Relaxed structures: Pm-3m Ba3SnO(110) on Fd-3m TiW(110) [bcc (110)]

2 cells of Ba3SnO(110) on 3 of TiW(110), with [1-10] along [1-1-2]; the film is strained by +1.0% and +1.0% in the plane and −0.5% along its normal. The learned potential PET-MAD placed the film on the substrate, for up to three pairs of terminations. DFT then relaxed up to 6 Å on each side of the interface, with the rest of the substrate held and the rest of the film rigid, and the same atoms of each slab alone.

The interface (18 Ba, 6 O, 6 Sn, 36 Ti and 36 W atoms), relaxed in r2SCAN+rVV10:
102
Lattice="4.4839 6.3411 0 -8.9677 6.3411 0 0 0 38.4" pbc="T T F"
Ti -2.241 3.147 6.888
Ti -4.483 4.777 6.891
Ti 0.001 4.777 6.891
Ti -6.725 9.488 6.888
Ti -2.241 9.488 6.888
Ti -4.483 11.118 6.891
W 0 1.574 7.074
W -6.725 6.344 7.069
W -2.241 6.344 7.069
W 2.243 6.344 7.069
W -4.484 7.915 7.074
W 0 7.915 7.074
W -4.485 3.178 9.132
W -0.001 3.178 9.132
W -2.242 4.745 9.132
W 2.242 4.745 9.132
W -4.485 9.519 9.132
W -2.242 11.087 9.132
Ti -2.243 1.586 9.172
Ti -4.485 6.337 9.173
Ti -0.001 6.337 9.173
Ti -6.726 7.927 9.172
Ti -2.242 7.927 9.172
Ti -4.485 12.678 9.173
W 0 1.585 11.393
Ti -2.242 3.171 11.393
Ti 2.242 3.171 11.393
Ti -4.484 4.756 11.393
Ti 0 4.756 11.393
W -6.726 6.341 11.393
W -2.242 6.341 11.393
W 2.242 6.341 11.393
W -4.484 7.926 11.393
W 0 7.926 11.393
Ti -2.242 9.512 11.393
Ti -4.484 11.097 11.393
W -4.478 3.167 13.623
W -0.002 3.175 13.624
W -6.724 4.761 13.612
W -2.232 4.752 13.608
W 2.238 4.76 13.624
Ti -4.473 6.347 13.612
Ti 0.018 6.353 13.646
Ti 4.46 6.352 13.647
Ti -6.744 7.905 13.618
Ti -2.233 7.919 13.626
W -4.49 9.513 13.605
Ti -2.24 1.59 13.654
Ti 2.222 3.143 15.83
Ti -4.467 4.781 15.833
Ti 0.021 4.765 15.839
W -4.487 7.918 15.813
Ti -2.228 9.508 15.838
Ti -4.499 11.12 15.828
W -0.021 1.559 15.898
Ti -2.238 3.147 15.873
W -6.732 6.341 15.853
W -2.216 6.372 15.866
W 2.243 6.361 15.93
W 0.006 7.933 15.881
W -4.497 9.535 17.833
W -4.496 3.299 17.946
W -6.711 4.744 17.934
W -2.228 4.761 17.919
W -0.001 3.224 17.955
Ti -4.457 6.37 18.039
W 2.222 4.616 18.076
Ti 0.095 6.303 18.095
Ti -6.775 7.905 18.067
Ti -2.204 8.021 18.171
Ti -4.556 12.541 18.227
Ti -2.248 1.739 18.27
Sn 2.197 6.164 20.427
Ba -1.282 5.537 21.047
Ba -4.936 9.309 20.981
Ba -5.448 5.205 21.21
Ba 0.287 1.971 21.72
O -6.433 7.187 22.488
O -1.424 3.656 22.707
Sn -2.069 8.5 22.794
Ba -3.071 2.267 23.982
Ba -5.181 8.148 24.423
Ba -0.89 5.226 24.551
Ba -7.331 5.323 24.569
Sn 0.422 2.163 26.369
Sn -4.062 5.334 26.369
Ba 2.664 5.334 26.369
O 0.422 6.919 26.369
Ba -1.82 8.504 26.369
O -4.062 10.09 26.369
Ba -0.828 5.15 28.042
Ba -5.312 8.321 28.042
Ba 1.429 8.343 28.508
Ba -3.055 11.514 28.508
Sn 2.591 5.233 30.037
Sn -1.893 8.403 30.037
O -1.609 4.045 30.216
O -6.093 7.216 30.216
Ba 0.35 2.068 30.262
Ba -4.134 5.239 30.262
Ba -0.443 5.704 31.678
Ba -4.927 8.874 31.678

The strained slab of Pm-3m Ba3SnO(110) alone (18 Ba, 6 O and 6 Sn atoms), relaxed in r2SCAN+rVV10:
30
Lattice="4.4839 6.3411 0 -8.9677 6.3411 0 0 0 24" pbc="T T F"
Ba -0.446 5.736 6.649
Ba -4.927 8.914 6.647
Ba 0.251 2.04 8.12
O -1.585 4.034 8.114
Ba -4.234 5.218 8.126
O -6.07 7.21 8.11
Sn 2.542 5.223 8.368
Sn -1.942 8.392 8.369
Ba 1.4 8.379 10.039
Ba -3.084 11.547 10.043
Ba -0.852 5.197 10.223
Ba -5.341 8.371 10.223
Sn 0.358 2.146 12.031
Sn -4.126 5.317 12.031
Ba 2.6 5.317 12.031
O 0.358 6.902 12.031
Ba -1.884 8.487 12.031
O -4.126 10.073 12.031
Ba -0.892 5.133 13.704
Ba -5.376 8.304 13.704
Ba 1.365 8.326 14.169
Ba -3.119 11.496 14.169
Sn 2.527 5.216 15.699
Sn -1.956 8.386 15.699
Ba 0.286 2.051 15.923
O -1.673 4.029 15.877
Ba -4.197 5.222 15.923
O -6.157 7.199 15.877
Ba -0.507 5.687 17.34
Ba -4.99 8.857 17.34
